Relaxed surfaces of CuSc2ZnAlO6 (P2/m)

Miller indices refer to the conventional cell with roughly a = 5.5 Å, b = 3.2 Å, c = 14.1 Å, beta = 89.5°. A slab's termination, or an adsorbate's site, needn't be the most stable one. Unless it was free, the lattice is the bulk crystal's, which may come from another functional.

A (001) slab (2 Al, 2 Cu, 12 O, 4 Sc and 2 Zn atoms), relaxed in r2SCAN:
22
Lattice="3.2212 0 0 0 5.596 0 0 0 27.2742" pbc="T T F"
O 1.611 0.789 7.463
O 0 3.878 7.558
Zn 0 1.841 7.793
Al 1.611 4.684 7.918
O 1.611 4.658 9.728
O 0 1.871 9.826
Sc 1.611 0.948 10.801
Sc 0 3.716 10.809
O 1.611 2.814 11.819
O 0 5.577 11.813
Cu 0 0 13.637
Cu 1.611 2.798 13.637
O 0 0.019 15.461
O 1.611 2.782 15.455
Sc 0 1.88 16.465
Sc 1.611 4.648 16.473
O 0 3.725 17.448
O 1.611 0.938 17.546
Al 1.611 0.912 19.357
Zn 0 3.755 19.481
O 0 1.718 19.716
O 1.611 4.807 19.811

A (11-1) slab (8 Al, 8 Cu, 48 O, 16 Sc and 8 Zn atoms), relaxed in r2SCAN:
88
Lattice="6.4569 0 0 -1.4103 14.3368 0 0 0 25.2649" pbc="T T F"
O 5.137 9.919 7.505
O 1.757 10.084 7.461
Zn 1.723 8.233 7.946
O 1.62 6.316 8.21
O 4.988 6.477 8.152
Al 5.028 8.282 8.202
Sc 0.218 11.167 8.22
O 0.02 1.662 8.333
O 3.257 1.662 8.324
Sc 3.435 10.857 8.337
Cu 1.914 14.21 8.615
Cu 4.979 14.205 8.591
O 4.972 12.379 8.735
O 1.903 12.389 8.816
Sc 1.636 2.691 8.955
Sc 4.87 2.705 8.959
Zn 3.312 5.884 9.02
O 3.464 8.632 8.953
Al 0.068 6.074 9.082
O 0.086 8.171 9.068
O 0.018 4.215 9.336
O 3.259 4.024 9.54
O 0.193 10.889 10.221
O 3.473 10.696 10.405
Al 3.408 8.834 10.721
Zn 0.186 9.041 10.755
O 1.557 2.373 10.946
O -0.056 6.289 10.941
O 3.378 6.826 10.893
Sc 1.835 12.037 10.905
Sc 5.054 12.1 10.888
O 4.947 2.421 10.958
Cu 4.939 0.637 11.325
Cu 1.563 0.585 11.408
Sc 0.013 3.85 11.508
Sc 3.235 3.516 11.598
O 4.965 8.61 11.589
O 3.419 13.191 11.638
O 1.883 8.895 11.655
O 0.24 13.117 11.728
Zn 1.7 6.573 11.87
Al 4.873 6.612 11.867
O 4.767 4.803 12.315
O 1.692 4.674 12.383
O 1.915 11.231 12.95
O 4.99 11.36 12.882
Al 1.81 9.422 13.398
Zn 4.983 9.46 13.395
O -0.014 2.917 13.537
O 3.264 2.842 13.627
O 4.8 7.138 13.61
O 1.717 7.424 13.676
Sc 3.448 12.518 13.667
Sc 0.212 12.184 13.757
Cu 0.073 1.112 13.856
Cu 3.154 1.06 13.94
O 0.282 9.744 14.323
O 1.735 13.613 14.307
O -1.332 13.661 14.319
Sc 1.629 3.934 14.377
Sc 4.848 3.997 14.36
O 3.305 9.208 14.372
Zn 0.04 6.993 14.51
Al 3.275 7.2 14.544
O 3.209 5.337 14.86
O 0.032 5.145 15.044
O 3.424 12.01 15.725
O 0.208 11.819 15.929
O 0.14 7.863 16.197
Al 0.158 9.96 16.183
Zn 3.37 10.15 16.245
O 3.219 7.402 16.312
Sc 1.813 13.329 16.306
Sc 5.046 13.343 16.309
O 4.78 3.645 16.449
O 1.711 3.655 16.53
Cu 4.768 1.824 16.65
Cu 1.703 1.829 16.674
O 1.616 0.035 16.932
O 4.836 0.035 16.941
Sc 3.248 5.177 16.927
Sc 0.007 4.867 17.045
Al 1.654 7.751 17.063
O 1.695 9.557 17.113
O 5.063 9.717 17.055
Zn 4.96 7.801 17.319
O 4.925 5.95 17.804
O 1.545 6.115 17.76

A (201) slab (8 Al, 8 Cu, 48 O, 16 Sc and 8 Zn atoms), relaxed in r2SCAN:
88
Lattice="3.2212 0 0 0 28.5458 0 0 0 25.4718" pbc="T T F"
O 0 23.294 7.342
O 1.611 8.961 7.439
Zn 0 21.46 7.951
O 1.611 5.58 8.197
Al 1.611 7.333 8.182
Sc 0 9.943 8.328
Sc 1.611 24.018 8.348
O 1.611 14.945 8.36
O 0 19.503 8.444
O 0 0.505 8.476
Cu 1.611 13.146 8.647
O 1.611 11.327 8.82
Cu 0 27.261 8.76
O 0 7.617 8.904
O 0 25.444 8.95
Zn 0 4.856 9.038
Sc 0 15.941 9.019
O 1.611 21.839 8.986
Sc 1.611 1.541 9.093
Al 1.611 19.154 9.232
O 0 2.977 9.527
O 1.611 17.392 9.558
O 0 9.811 10.361
O 1.611 23.839 10.518
Al 1.611 21.987 10.744
Zn 0 7.915 10.821
O 1.611 19.971 10.831
Sc 1.611 10.995 10.973
O 0 15.518 10.975
Sc 0 25.119 10.986
O 1.611 1.348 11.104
O 0 5.446 11.152
Cu 0 13.766 11.471
Cu 1.611 28.094 11.489
Sc 0 2.672 11.64
O 0 21.93 11.591
Sc 1.611 16.718 11.729
O 1.611 7.547 11.764
O 1.611 26.291 11.78
O 0 12.003 11.867
Al 1.611 5.557 11.997
Zn 0 19.74 11.985
O 0 17.827 12.374
O 1.611 3.752 12.491
O 1.611 10.017 12.981
O 0 24.488 13.098
Al 1.611 8.212 13.475
Zn 0 22.575 13.487
O 0 1.765 13.605
O 1.611 6.222 13.708
O 1.611 16.024 13.692
Sc 1.611 25.597 13.743
Sc 0 11.097 13.832
O 0 20.385 13.881
Cu 0 0.003 14.001
Cu 1.611 14.221 13.982
O 0 8.323 14.319
O 1.611 12.421 14.367
Sc 1.611 2.774 14.499
Sc 0 17.196 14.486
O 0 26.797 14.497
O 1.611 22.344 14.641
Zn 0 5.854 14.651
Al 1.611 20.327 14.728
O 1.611 18.476 14.954
O 0 3.958 15.11
O 0 10.792 15.945
O 1.611 24.923 15.914
Al 1.611 23.161 16.24
Zn 0 8.913 16.434
Sc 1.611 12.228 16.379
O 0 16.87 16.522
O 1.611 20.475 16.486
Sc 0 26.374 16.453
O 0 6.152 16.568
O 1.611 2.442 16.652
Cu 0 15.054 16.712
Cu 1.611 0.623 16.825
O 0 13.264 16.996
O 0 22.812 17.027
Sc 0 3.826 17.143
Sc 1.611 18.297 17.124
O 1.611 27.369 17.111
Al 1.611 6.436 17.29
O 1.611 8.189 17.275
Zn 0 20.855 17.521
O 1.611 4.808 18.033
O 0 19.021 18.13
